Relaxed structures from a DFT study of these cases:
- Ta in place of one Si atom in the top plane of the Si-terminated PtSi(011) surface; axes b < a < c
- Ta in place of one Si atom 1.9 Å below the Si-terminated PtSi(011) surface; axes b < a < c
- Ta in place of one Si atom 3.1 Å below the Si-terminated PtSi(011) surface; axes b < a < c
- Ta in place of one Si atom 5.1 Å below the Si-terminated PtSi(011) surface; axes b < a < c

They can include metastable forms, forms that only their symmetry keeps from distorting, and reference structures, such as a clean host or a free molecule. Many lattices were held, and may come from another functional. Learned potentials proposed many of the starting structures, and made any amorphous part.

A slab (32 Pt, 31 Si and 1 Ta atoms), relaxed in rev-vdW-DF2 with the first 20 atoms held:
64
Lattice="8.9815 0 0 -1.863 8.7861 0 0 0 24.9" pbc="T T F"
Si 0.197 2.176 5.5
Si 5.962 3.749 5.5
Si 3.756 6.569 5.5
Si 0.54 8.143 5.5
Pt 2.426 1.629 6.359
Pt 6.959 1.682 6.359
Pt 5.985 6.022 6.359
Pt 1.537 6.075 6.359
Pt -0.69 4.241 6.709
Pt 3.758 4.189 6.709
Pt -1.664 8.582 6.709
Pt 2.869 8.634 6.709
Si 4.755 2.121 7.567
Si 1.539 3.695 7.567
Si -0.667 6.514 7.567
Si 5.098 8.088 7.567
Si 1.659 0.991 8.597
Si 7.425 2.565 8.597
Si 5.218 5.384 8.597
Si 2.002 6.958 8.597
Pt 3.866 0.472 9.498
Pt 8.386 0.522 9.489
Pt 2.989 4.922 9.533
Pt 7.409 4.866 9.536
Pt 5.215 3.035 9.826
Pt 0.727 3.074 9.792
Pt -0.227 7.421 9.755
Pt 4.296 7.481 9.812
Si 2.985 2.569 10.617
Si 0.748 5.349 10.644
Si 6.173 0.954 10.71
Si 6.525 6.954 10.665
Si -0.186 1.43 11.718
Si 1.227 8.642 11.707
Si 6.598 4.259 11.76
Si 3.425 5.842 11.759
Pt -1.005 8.143 12.463
Pt -0.156 3.722 12.565
Pt 4.405 3.77 12.646
Pt 3.409 8.138 12.636
Pt 2.145 1.944 12.812
Pt 1.203 6.291 12.835
Pt 5.706 6.366 12.883
Pt 6.68 1.849 12.973
Si 2.082 4.182 13.743
Si -1.013 5.874 13.74
Si 4.371 1.416 13.764
Si 5.764 8.598 13.927
Si 1.395 0.406 14.668
Si 7.88 3.124 14.883
Si 4.623 4.773 14.93
Si 2.432 7.506 14.941
Pt 5.55 2.714 15.52
Pt 1.176 2.609 15.588
Pt 0.14 7.041 15.667
Pt 4.661 7.033 15.664
Pt 6.948 5.283 15.779
Pt 3.516 0.81 15.941
Pt 2.369 5.178 15.869
Ta 6.782 8.345 16.278
Si 5.836 0.321 16.84
Si 3.41 3.125 16.791
Si 0.106 4.662 16.791
Pt 7.743 1.76 16.975

A slab (32 Pt, 31 Si and 1 Ta atoms), relaxed in rev-vdW-DF2 with the first 20 atoms held:
64
Lattice="8.9815 0 0 -1.863 8.7861 0 0 0 24.9" pbc="T T F"
Si 0.197 2.176 5.5
Si 5.962 3.749 5.5
Si 3.756 6.569 5.5
Si 0.54 8.143 5.5
Pt 2.426 1.629 6.359
Pt 6.959 1.682 6.359
Pt 5.985 6.022 6.359
Pt 1.537 6.075 6.359
Pt -0.69 4.241 6.709
Pt 3.758 4.189 6.709
Pt -1.664 8.582 6.709
Pt 2.869 8.634 6.709
Si 4.755 2.121 7.567
Si 1.539 3.695 7.567
Si -0.667 6.514 7.567
Si 5.098 8.088 7.567
Si 1.659 0.991 8.597
Si 7.425 2.565 8.597
Si 5.218 5.384 8.597
Si 2.002 6.958 8.597
Pt 3.86 0.459 9.518
Pt 8.393 0.519 9.5
Pt 2.972 4.907 9.496
Pt 7.423 4.855 9.51
Pt 5.189 3.042 9.797
Pt 0.733 3.075 9.809
Pt -0.238 7.437 9.805
Pt 4.286 7.463 9.805
Si 6.165 0.953 10.639
Si 2.974 2.552 10.639
Si 0.75 5.354 10.638
Si 6.528 6.943 10.642
Si -0.143 1.42 11.722
Si 6.617 4.217 11.728
Si 3.418 5.817 11.724
Si 1.206 8.619 11.739
Pt -0.128 3.696 12.606
Pt 4.377 3.753 12.619
Pt 3.435 8.085 12.626
Pt -1.029 8.152 12.647
Pt 2.164 1.908 12.829
Pt 6.63 1.876 12.833
Pt 1.218 6.285 12.834
Pt 5.725 6.283 12.836
Si 4.412 1.436 13.749
Si 2.106 4.17 13.746
Si -0.998 5.817 13.72
Si 5.685 8.557 13.709
Si 1.217 0.34 14.917
Si 7.99 3.158 14.909
Si 4.748 4.719 14.918
Si 2.595 7.543 14.937
Pt 5.695 2.616 15.602
Pt 1.28 2.665 15.633
Pt 0.301 6.962 15.635
Pt 4.911 7.056 15.638
Pt 7.893 0.848 15.808
Pt 2.523 5.233 15.833
Pt 7.012 5.237 15.819
Pt 3.485 0.831 15.853
Si 3.523 3.14 16.783
Si 0.264 4.714 16.84
Si 5.733 0.307 16.866
Ta 7.159 7.605 16.942

A slab (32 Pt, 31 Si and 1 Ta atoms), relaxed in rev-vdW-DF2 with the first 20 atoms held:
64
Lattice="8.9815 0 0 -1.863 8.7861 0 0 0 24.9" pbc="T T F"
Si 0.197 2.176 5.5
Si 5.962 3.749 5.5
Si 3.756 6.569 5.5
Si 0.54 8.143 5.5
Pt 2.426 1.629 6.359
Pt 6.959 1.682 6.359
Pt 5.985 6.022 6.359
Pt 1.537 6.075 6.359
Pt -0.69 4.241 6.709
Pt 3.758 4.189 6.709
Pt -1.664 8.582 6.709
Pt 2.869 8.634 6.709
Si 4.755 2.121 7.567
Si 1.539 3.695 7.567
Si -0.667 6.514 7.567
Si 5.098 8.088 7.567
Si 1.659 0.991 8.597
Si 7.425 2.565 8.597
Si 5.218 5.384 8.597
Si 2.002 6.958 8.597
Pt 8.388 0.52 9.498
Pt 2.972 4.923 9.519
Pt 3.861 0.464 9.558
Pt 7.422 4.846 9.555
Pt -0.233 7.425 9.739
Pt 0.73 3.077 9.829
Pt 5.19 3.054 9.784
Pt 4.279 7.468 9.816
Si 6.153 0.955 10.614
Si 2.981 2.571 10.647
Si 6.505 6.913 10.63
Si 0.751 5.368 10.654
Si -0.16 1.477 11.72
Si 6.617 4.237 11.775
Si 3.413 5.845 11.758
Si 1.219 8.651 11.773
Pt -1.067 8.134 12.396
Pt 4.369 3.754 12.622
Pt -0.135 3.724 12.678
Pt 6.584 1.877 12.766
Pt 3.401 8.093 12.765
Pt 2.151 1.94 12.875
Pt 1.183 6.312 12.864
Pt 5.694 6.288 12.883
Si 5.717 8.595 13.71
Si 4.385 1.462 13.831
Si 2.151 4.211 13.777
Si -1.014 5.872 13.767
Ta 1.322 0.151 14.824
Si 4.867 4.716 14.922
Si 8.088 3.125 14.962
Si 2.595 7.53 15.081
Pt 5.825 2.587 15.616
Pt 1.397 2.645 15.679
Pt 4.909 7.043 15.7
Pt 8.036 0.798 15.836
Pt 2.655 5.203 15.87
Pt 7.115 5.212 15.877
Pt 3.566 0.868 16.011
Pt 0.42 6.895 15.985
Si 5.824 0.328 16.813
Si 0.401 4.573 16.839
Si 3.644 3.159 16.873
Si 7.118 7.499 16.882

A slab (32 Pt, 31 Si and 1 Ta atoms), relaxed in rev-vdW-DF2 with the first 20 atoms held:
64
Lattice="8.9815 0 0 -1.863 8.7861 0 0 0 24.9" pbc="T T F"
Si 0.197 2.176 5.5
Si 5.962 3.749 5.5
Si 3.756 6.569 5.5
Si 0.54 8.143 5.5
Pt 2.426 1.629 6.359
Pt 6.959 1.682 6.359
Pt 5.985 6.022 6.359
Pt 1.537 6.075 6.359
Pt -0.69 4.241 6.709
Pt 3.758 4.189 6.709
Pt -1.664 8.582 6.709
Pt 2.869 8.634 6.709
Si 4.755 2.121 7.567
Si 1.539 3.695 7.567
Si -0.667 6.514 7.567
Si 5.098 8.088 7.567
Si 1.659 0.991 8.597
Si 7.425 2.565 8.597
Si 5.218 5.384 8.597
Si 2.002 6.958 8.597
Pt 3.874 0.473 9.495
Pt 8.378 0.522 9.501
Pt 2.98 4.916 9.486
Pt 7.421 4.851 9.561
Pt -0.219 7.432 9.747
Pt 5.216 3.042 9.803
Pt 0.712 3.059 9.834
Pt 4.296 7.485 9.824
Si 2.989 2.578 10.587
Si 0.731 5.338 10.609
Si 6.54 6.958 10.646
Si 6.155 0.957 10.714
Si 3.375 5.844 11.726
Si 1.199 8.67 11.722
Si -0.191 1.418 11.753
Si 6.627 4.186 11.784
Pt -1.014 8.12 12.469
Pt 4.376 3.775 12.583
Pt 3.352 8.131 12.689
Pt 2.132 1.965 12.777
Pt 1.151 6.261 12.77
Pt 5.665 6.311 12.798
Pt -0.209 3.615 12.876
Pt 6.587 1.821 12.95
Si 2.068 4.184 13.736
Si -1.075 5.868 13.705
Si 4.297 1.488 13.812
Si 5.73 8.504 13.893
Ta 0.732 0.963 14.867
Si 4.626 4.739 14.858
Si 2.331 7.656 14.928
Si 7.909 3.238 15.19
Pt 4.553 7.076 15.526
Pt 0.061 7.243 15.471
Pt 5.577 2.687 15.658
Pt 2.373 5.288 15.797
Pt 6.855 5.401 15.805
Pt 3.245 0.949 15.894
Si 6.668 7.92 16.258
Pt 1.134 2.953 16.507
Si 5.663 0.336 16.712
Pt 7.794 1.397 16.765
Si 3.479 3.25 16.819
Si 0.085 5.114 16.77

A slab (32 Pt, 31 Si and 1 Ta atoms), relaxed in rev-vdW-DF2 with the first 20 atoms held:
64
Lattice="8.9815 0 0 -1.863 8.7861 0 0 0 24.9" pbc="T T F"
Si 0.197 2.176 5.5
Si 5.962 3.749 5.5
Si 3.756 6.569 5.5
Si 0.54 8.143 5.5
Pt 2.426 1.629 6.359
Pt 6.959 1.682 6.359
Pt 5.985 6.022 6.359
Pt 1.537 6.075 6.359
Pt -0.69 4.241 6.709
Pt 3.758 4.189 6.709
Pt -1.664 8.582 6.709
Pt 2.869 8.634 6.709
Si 4.755 2.121 7.567
Si 1.539 3.695 7.567
Si -0.667 6.514 7.567
Si 5.098 8.088 7.567
Si 1.659 0.991 8.597
Si 7.425 2.565 8.597
Si 5.218 5.384 8.597
Si 2.002 6.958 8.597
Pt 3.874 0.463 9.482
Pt 8.383 0.506 9.491
Pt 2.992 4.92 9.518
Pt 7.426 4.861 9.518
Pt 0.727 3.072 9.788
Pt 5.21 3.055 9.808
Pt -0.224 7.435 9.808
Pt 4.275 7.483 9.83
Si 2.993 2.566 10.555
Si 0.759 5.346 10.627
Si 6.533 6.96 10.626
Si 6.144 0.963 10.666
Si -0.215 1.355 11.731
Si 6.637 4.259 11.746
Si 1.209 8.637 11.732
Si 3.446 5.836 11.755
Pt 2.03 1.937 12.606
Pt -0.179 3.691 12.625
Pt 4.473 3.769 12.684
Pt -0.997 8.093 12.657
Pt 1.232 6.21 12.806
Pt 5.715 6.357 12.793
Pt 3.377 8.141 12.759
Pt 6.608 1.873 12.871
Si 2.184 4.123 13.692
Si -1.014 5.799 13.719
Si 5.687 8.552 13.782
Ta 4.179 1.466 13.991
Si 8.071 2.989 14.949
Si 1.277 0.174 14.973
Si 4.868 4.512 15.004
Si 2.667 7.435 15.067
Pt 1.45 2.512 15.494
Pt 0.375 6.828 15.631
Pt 4.941 6.884 15.689
Pt 5.841 2.406 15.844
Pt 2.618 5.093 15.836
Pt 7.121 5.086 15.813
Pt 8.038 0.692 15.893
Pt 3.469 0.578 16.238
Si 0.397 4.544 16.773
Si 7.165 7.366 16.81
Si 3.568 3.013 16.908
Si 5.84 0.126 16.954

A slab (32 Pt, 31 Si and 1 Ta atoms), relaxed in rev-vdW-DF2 with the first 20 atoms held:
64
Lattice="8.9815 0 0 -1.863 8.7861 0 0 0 24.9" pbc="T T F"
Si 0.197 2.176 5.5
Si 5.962 3.749 5.5
Si 3.756 6.569 5.5
Si 0.54 8.143 5.5
Pt 2.426 1.629 6.359
Pt 6.959 1.682 6.359
Pt 5.985 6.022 6.359
Pt 1.537 6.075 6.359
Pt -0.69 4.241 6.709
Pt 3.758 4.189 6.709
Pt -1.664 8.582 6.709
Pt 2.869 8.634 6.709
Si 4.755 2.121 7.567
Si 1.539 3.695 7.567
Si -0.667 6.514 7.567
Si 5.098 8.088 7.567
Si 1.659 0.991 8.597
Si 7.425 2.565 8.597
Si 5.218 5.384 8.597
Si 2.002 6.958 8.597
Pt 3.871 0.494 9.344
Pt 8.391 0.497 9.523
Pt 2.988 4.912 9.548
Pt 7.433 4.868 9.519
Pt 0.74 3.089 9.784
Pt 5.202 3.06 9.82
Pt -0.231 7.445 9.816
Pt 4.242 7.467 9.883
Si 6.199 0.982 10.631
Si 2.97 2.528 10.641
Si 0.758 5.366 10.649
Si 6.528 6.917 10.659
Si -0.073 1.344 11.753
Si 6.698 4.147 11.755
Si 3.482 5.796 11.807
Ta 1.577 8.56 11.752
Pt -0.902 8.061 12.623
Pt -0.06 3.591 12.669
Pt 4.456 3.718 12.691
Pt 6.671 1.797 12.841
Pt 2.247 1.802 12.856
Pt 1.226 6.142 12.851
Pt 5.855 6.209 12.863
Pt 3.582 7.864 13.15
Si 2.186 4.072 13.803
Si -0.942 5.726 13.786
Si 5.868 8.522 13.772
Si 4.489 1.356 13.875
Si 8.063 3.017 14.948
Si 1.326 0.192 14.97
Si 4.826 4.603 14.993
Si 2.604 7.393 15.288
Pt 4.96 6.949 15.64
Pt 1.356 2.528 15.673
Pt 5.793 2.474 15.69
Pt 0.33 6.837 15.76
Pt 8.059 0.728 15.891
Pt 2.575 5.064 15.94
Pt 7.095 5.104 15.872
Pt 3.524 0.74 15.994
Si 5.854 0.23 16.894
Si 3.588 3.026 16.913
Si 0.331 4.509 16.852
Si 7.12 7.417 16.869
